Relaxed structures from a DFT study of these cases:
- the reaction O-H* + HfCp(NMe2)3 → O-Hf(NMe2)3* + CpH (HfCp(NMe2)3 = (cyclopentadienyl)tris(dimethylamido)hafnium) on amorphous SiO2 with 4.1 OH per nm²
- the reaction O-H* + HfCp(NMe2)3 → O-Hf(C5H5)(NMe2)2* + HNMe2 (HfCp(NMe2)3 = (cyclopentadienyl)tris(dimethylamido)hafnium) on amorphous SiO2 with 4.1 OH per nm²
- (cyclopentadienyl)tris(dimethylamido)hafnium adsorbed on amorphous SiO2 with 4.1 OH per nm²

They can include metastable forms and reference structures, such as a clean host or a free molecule. Learned potentials proposed many of the starting structures, and made any amorphous part.

A slab (C9H28HfN2O60Si29), relaxed in r2SCAN+rVV10 with the first 34 atoms held:
129
Lattice="12.0481 0 0 -0.1842 12.0409 0 0 0 32.5" pbc="T T F"
H 6.495 8.504 6
H 1.397 2.37 6.221
H 5.891 4.253 6.189
H 11.44 11.547 6.236
O 0.269 11.59 6.618
O 0.771 2.226 6.933
O 8.161 3.645 7.092
H 10.634 4.226 7.212
Si 6.606 3.958 7.436
Si 6.571 8.685 7.449
Si 0.771 0.764 7.654
O 7.192 10.182 7.744
H 2.94 4.14 7.884
Si 9.444 3.98 8.027
O 5.941 2.668 8.148
O 7.549 7.546 8.092
O 5.076 8.57 8.086
O 2.237 0.405 8.21
O 6.488 5.182 8.481
O 9.145 0.083 8.704
O 11.695 0.874 8.784
O 9.067 5.368 8.81
O 3.884 10.753 8.875
O 9.703 2.679 8.951
Si 7.654 6.183 8.968
Si 7.948 10.878 9
Si 3.326 0.06 9.346
Si 10.2 1.178 9.301
Si 4.285 9.267 9.312
O 8.806 9.659 9.647
O 2.968 8.441 9.835
O 6.863 11.426 10.101
O 5.329 9.28 10.562
O 2.308 11.819 10.685
Si 3.021 4.299 9.33
O 3.019 5.894 9.462
O 4.468 1.165 9.659
Si 5.362 2.513 9.662
O 4.392 3.75 9.991
O 1.819 3.589 10.152
O 7.315 6.423 10.532
Si 2.844 7.021 10.576
O 6.535 2.599 10.788
O 10.351 1.096 10.903
Si 9.191 9.473 11.221
O 1.399 6.787 11.273
O 11.74 3.283 11.528
O 10.661 10.02 11.539
O 4.129 7.032 11.583
O 9.045 3.189 11.719
Si 1.307 3.323 11.669
O 8.997 7.958 11.714
Si 7.103 11.491 11.701
Si 10.458 2.383 11.894
Si 4.96 8.401 11.913
Si 7.626 2.436 11.974
Si 7.656 7.075 11.965
Si 1.999 0.286 12.139
O 7.964 0.857 12.07
O 8.158 10.35 12.107
O 1.953 1.921 12.216
O 0.318 11.807 12.389
O 6.404 7.985 12.5
O 1.696 4.587 12.634
O 5.843 11.313 12.697
Si 1.172 6.133 12.753
O 3.977 9.263 12.859
Si 11.386 10.623 12.854
O 7.944 6.018 13.145
O 2.755 11.627 13.269
O 10.693 1.885 13.4
O 11.718 6.144 13.365
O 0.175 9.375 13.446
O 7.14 2.813 13.467
H 4.798 3.426 13.711
O 1.949 7.223 13.692
O 10.306 11.309 13.889
Si 3.362 10.28 13.959
Si 5.95 11.283 14.343
Si 1.145 8.47 14.39
H 7.999 10.372 14.421
Si 10.287 0.781 14.503
C 4.241 3.763 14.571
Si 8.281 6.363 14.714
O 9.71 7.142 14.749
Si 7.337 1.943 14.847
O 7.136 10.288 14.845
O 6.244 0.751 14.866
O 8.773 1.169 14.946
Si 11.213 6.561 14.883
O 2.281 9.506 14.893
O 4.571 10.705 14.934
H 2.878 2.06 14.979
H 5.121 5.781 14.968
H 7.035 8.207 15.15
C 3.224 3.05 15.236
C 4.416 5.005 15.235
O 7.124 7.272 15.382
O 0.157 7.74 15.447
O 8.513 5.018 15.572
O 11.288 0.84 15.773
H 7.856 4.307 15.761
O 11.26 5.292 15.881
H 10.372 4.922 16.02
O 6.997 2.93 16.06
H 11.305 1.65 16.286
C 2.762 3.847 16.314
C 3.49 5.061 16.306
Hf 5.139 3.301 16.9
H 1.985 3.587 17.017
H 3.371 5.879 17
H 2.482 1.193 17.127
H 3.346 11.806 17.074
H 6.353 5.911 17.339
C 3.321 0.698 17.613
N 4.481 1.558 17.642
H 5.708 12.021 17.798
C 5.601 0.906 18.312
H 6.484 1.559 18.34
C 6.203 5.665 18.394
H 3.009 0.425 18.631
N 5.644 4.336 18.562
H 5.546 6.439 18.82
H 7.182 5.751 18.885
H 5.356 0.657 19.353
C 5.392 4.036 19.954
H 4.948 3.046 20.061
H 4.703 4.767 20.404
H 6.321 4.063 20.543

A slab (C11H35HfN3O60Si29), relaxed in r2SCAN+rVV10 with the first 34 atoms held:
139
Lattice="12.0481 0 0 -0.1842 12.0409 0 0 0 32.5" pbc="T T F"
H 6.495 8.504 6
H 1.397 2.37 6.221
H 5.891 4.253 6.189
H 11.44 11.547 6.236
O 0.269 11.59 6.618
O 0.771 2.226 6.933
O 8.161 3.645 7.092
H 10.634 4.226 7.212
Si 6.606 3.958 7.436
Si 6.571 8.685 7.449
Si 0.771 0.764 7.654
O 7.192 10.182 7.744
H 2.94 4.14 7.884
Si 9.444 3.98 8.027
O 5.941 2.668 8.148
O 7.549 7.546 8.092
O 5.076 8.57 8.086
O 2.237 0.405 8.21
O 6.488 5.182 8.481
O 9.145 0.083 8.704
O 11.695 0.874 8.784
O 9.067 5.368 8.81
O 3.884 10.753 8.875
O 9.703 2.679 8.951
Si 7.654 6.183 8.968
Si 7.948 10.878 9
Si 3.326 0.06 9.346
Si 10.2 1.178 9.301
Si 4.285 9.267 9.312
O 8.806 9.659 9.647
O 2.968 8.441 9.835
O 6.863 11.426 10.101
O 5.329 9.28 10.562
O 2.308 11.819 10.685
Si 3.018 4.298 9.325
O 3.045 5.895 9.442
O 4.473 1.16 9.661
Si 5.363 2.513 9.665
O 4.377 3.737 9.994
O 1.796 3.607 10.14
O 7.318 6.417 10.536
Si 2.857 7.014 10.56
O 6.535 2.622 10.792
O 10.352 1.103 10.903
O 1.411 6.762 11.242
Si 9.188 9.472 11.219
O 10.666 10.01 11.513
O 11.728 3.283 11.554
O 4.135 7.028 11.575
Si 1.295 3.322 11.656
O 8.994 7.959 11.71
Si 7.105 11.497 11.705
O 9.04 3.185 11.789
Si 10.452 2.369 11.92
Si 4.967 8.396 11.909
O 7.97 0.866 12.031
Si 7.605 2.438 11.996
Si 7.661 7.069 11.972
Si 2.001 0.281 12.135
O 8.162 10.356 12.108
O 1.944 1.916 12.192
O 0.329 11.782 12.384
O 6.406 7.98 12.502
O 1.714 4.573 12.631
Si 1.178 6.124 12.723
O 5.863 11.354 12.735
Si 11.414 10.576 12.828
O 3.984 9.262 12.851
O 7.954 6.028 13.164
O 11.731 6.158 13.316
O 2.763 11.633 13.266
O 10.724 1.824 13.41
O 0.208 9.321 13.385
O 7.074 2.766 13.49
O 1.983 7.199 13.66
H 4.166 5.701 13.936
Si 3.363 10.277 13.947
O 10.359 11.236 13.896
Si 1.16 8.436 14.36
Si 5.944 11.3 14.385
Si 10.265 0.701 14.475
H 2.653 2.387 14.503
H 4.197 4.015 14.483
H 7.993 10.39 14.478
Si 8.357 6.4 14.715
O 9.768 7.204 14.685
O 8.712 0.998 14.794
C 4.434 5.04 14.769
Si 7.343 1.894 14.857
H 5.521 5.107 14.908
Si 11.234 6.506 14.87
O 2.276 9.496 14.87
O 7.121 10.29 14.878
O 4.562 10.689 14.938
O 6.196 0.755 14.976
H 1.793 3.742 15.226
H 7.07 8.203 15.162
H 1.082 2.127 15.298
C 2.03 2.674 15.356
O 7.207 7.283 15.429
O 0.2 7.706 15.434
H 3.781 7.478 15.536
O 8.582 5.037 15.576
O 11.143 0.81 15.837
H 9.573 4.943 15.779
O 11.177 5.236 15.801
H 3.721 0.694 15.983
H 7.7 3.726 16.013
N 3.731 5.422 15.983
O 7.271 2.843 16.143
H 10.941 1.569 16.389
C 4.043 6.796 16.352
N 2.718 2.423 16.621
H 5.109 6.931 16.566
H 2.14 0.404 16.727
C 3.045 1.025 16.777
H 0.311 4.968 16.851
H 3.465 7.114 17.227
Hf 2.979 4.223 17.416
H 3.536 0.847 17.732
N 0.835 4.859 17.777
H 1.169 6.94 17.831
H 0.222 2.858 18.03
H 5.882 5.037 18.111
H 5.398 2.418 18.209
H 11.025 4.077 18.417
C 0.654 6.179 18.416
H 11.64 6.439 18.438
C 0.041 3.833 18.485
C 4.818 3.176 18.714
C 5.078 4.567 18.657
C 4.074 5.227 19.405
H 1.044 6.166 19.434
C 3.668 2.976 19.517
H 0.33 3.782 19.535
H 3.989 6.294 19.55
H 3.205 2.026 19.741
C 3.203 4.24 19.936
H 2.349 4.426 20.571
